Relaxed surfaces of Si2C2NAl (R3m)

Miller indices refer to the conventional cell with roughly a = 3.1 Å, c = 22.6 Å. A slab's termination, or an adsorbate's site, needn't be the most stable one. Unless it was free, the lattice is the bulk crystal's, which may come from another functional.

A (11-20) slab (7 Al, 14 C, 7 N and 14 Si atoms), relaxed in r2SCAN:
42
Lattice="5.3415 0 0 1.7805 7.5589 0 0 0 23.1718" pbc="T T F"
C 5.346 1.874 6.955
N 1.765 4.206 7.016
C 5.351 6.901 6.962
Al 5.492 5.044 7.086
Si 5.138 0.103 7.197
Si 1.6 2.565 7.229
Si 4.467 2.505 8.449
Al 2.699 4.959 8.446
Si 4.463 7.515 8.449
C 2.708 1.876 8.505
N 4.467 4.283 8.481
C 2.689 6.934 8.476
C 5.347 1.916 10.038
N 1.809 4.284 10.041
Al 5.364 4.97 10.044
C 5.338 6.953 10.04
Si 1.792 2.497 10.061
Si 7.117 7.543 10.052
C 2.692 1.902 11.586
Si 4.471 2.499 11.586
N 4.472 4.286 11.586
Al 2.69 4.967 11.586
C 2.681 6.952 11.586
Si 4.464 7.533 11.586
C 5.347 1.916 13.134
Si 1.792 2.497 13.111
N 1.809 4.284 13.131
Al 5.364 4.97 13.127
C 5.338 6.953 13.131
Si 7.117 7.543 13.119
C 2.708 1.876 14.667
Si 4.467 2.505 14.723
N 4.467 4.283 14.691
Al 2.699 4.959 14.725
C 2.689 6.934 14.696
Si 4.463 7.515 14.723
Si 1.6 2.565 15.943
Si 5.138 0.103 15.975
Al 5.492 5.044 16.086
C 5.346 1.874 16.217
N 1.765 4.206 16.156
C 5.351 6.901 16.209

A (10-11) slab (5 Al, 10 C, 5 N and 10 Si atoms), relaxed in r2SCAN with the first 10 atoms held:
30
Lattice="3.0839 0 0 -1.542 7.6112 0 0 0 25.935" pbc="T T F"
N 0 4.674 10.808
Si 0 2.898 11.018
C 0 7.531 12.265
Al 0 5.563 12.497
C 0 2.521 12.855
Si 0 0.605 13.081
N 1.542 4.987 13.461
Si 1.542 3.21 13.67
C 0 0.232 14.917
Al 1.542 5.875 15.149
C -0.001 6.812 7.139
Al 0 4.94 7.359
Si -0.001 0.039 7.638
C -0.001 1.882 7.634
N 1.542 4.312 8.172
Si 1.541 2.526 8.328
C 1.542 7.221 9.627
Al 1.542 5.259 9.847
C 1.542 2.219 10.234
Si 1.542 0.32 10.399
C 1.542 2.832 15.534
Si 1.542 0.928 15.7
N 0 5.308 16.121
Si 0 3.553 16.306
C 1.542 0.529 17.585
Al 0 6.184 17.885
Si 0 1.236 18.217
C 0 3.104 18.217
N 1.542 5.573 18.672
Si 1.542 3.916 18.801

A (0001) slab (2 Al, 4 C, 2 N and 4 Si atoms), relaxed in r2SCAN with the first 4 atoms held:
12
Lattice="3.0839 0 0 -1.542 2.6708 0 0 0 27.0563" pbc="T T F"
N 1.542 0.89 11.852
Al 0 1.781 12.537
C 0 1.781 14.519
Si 1.542 0.89 15.104
C 0 0 7.109
Si 0 1.781 7.476
C 0 1.781 9.489
Si 1.542 0.89 10.051
C 1.542 0.89 17.045
Si 0 0 17.62
N 0 0 19.425
Al 1.542 0.89 20.136

A (01-18) slab (6 Al, 12 C, 6 N and 12 Si atoms), relaxed in r2SCAN with the first 14 atoms held:
36
Lattice="3.0839 0 0 0 10.3856 0 0 0 25.1196" pbc="T T F"
Si 0 6.099 10.384
C 0 1.398 10.848
C 0 4.449 11.276
Al 1.542 8.51 11.433
N 0 7.401 11.611
Si 1.542 1.214 11.897
Si 1.542 4.267 12.328
C 1.542 9.952 12.792
C 1.542 2.618 13.22
Al 0 6.678 13.377
N 1.542 5.569 13.555
Si 0 9.768 13.841
Si 0 2.436 14.272
C 0 8.121 14.735
C 0 5.876 7.304
C 0 7.251 7.49
N 0 0.789 7.738
Al 1.542 1.677 7.737
Si 1.542 5.078 8.008
Si 1.542 7.796 8.377
C 1.542 3.355 8.777
Al 0 10.318 9.371
C 1.542 6.276 9.46
N 1.542 9.168 9.534
Si 0 3.089 9.898
C 0 0.76 15.197
Al 1.542 4.804 15.285
N 0 3.757 15.474
Si 1.542 7.897 15.729
Si 1.542 0.664 16.312
C 1.542 6.273 16.611
C 1.542 9.287 17.177
Al 0 2.986 17.263
N 1.542 2.029 17.391
Si 0 5.923 17.656
Si 0 8.523 17.922
